Relaxed structures: P-3m1 TiS2(0001) on Fd-3m C(100)

3 cells of TiS2(0001) on 5 of C(100), with [11-20] along [001]; the film is strained by +4.3% and +0.4% in the plane and −1.5% along its normal. The learned potential PET-MAD placed the film on the substrate, for up to three pairs of terminations. DFT then relaxed up to 6 Å on each side of the interface, with the rest of the substrate held and the rest of the film rigid, and the same atoms of each slab alone.

The strained slab of P-3m1 TiS2(0001) alone (24 S and 12 Ti atoms), relaxed in r2SCAN+rVV10:
36
Lattice="2.5165 2.5165 0 -7.5494 5.0329 0 0 0 33.6" pbc="T T F"
S -1.18 1.332 6.981
S -2.018 4.686 6.983
S -5.372 5.525 6.979
Ti 0.786 1.898 8.35
Ti -2.579 2.729 8.359
Ti -3.407 6.094 8.352
S -0.636 3.308 9.726
S -3.995 4.149 9.725
S -7.346 4.986 9.722
S -1.213 1.377 12.61
S -2.052 4.733 12.61
S -5.407 5.571 12.61
Ti 0.735 1.946 13.984
Ti -2.62 2.784 13.984
Ti -3.459 6.14 13.984
S -0.672 3.353 15.357
S -4.027 4.192 15.357
S -7.383 5.031 15.357
S -1.213 1.377 18.248
S -2.052 4.733 18.248
S -5.407 5.571 18.248
Ti 0.735 1.946 19.622
Ti -2.62 2.784 19.622
Ti -3.459 6.14 19.622
S -0.672 3.353 20.996
S -4.027 4.192 20.996
S -7.383 5.031 20.996
S -1.256 1.423 23.881
S -2.095 4.778 23.881
S -5.45 5.617 23.881
Ti 0.688 1.981 25.249
Ti -2.667 2.82 25.249
Ti -3.506 6.175 25.249
S -0.715 3.398 26.621
S -4.071 4.237 26.621
S -7.426 5.076 26.621
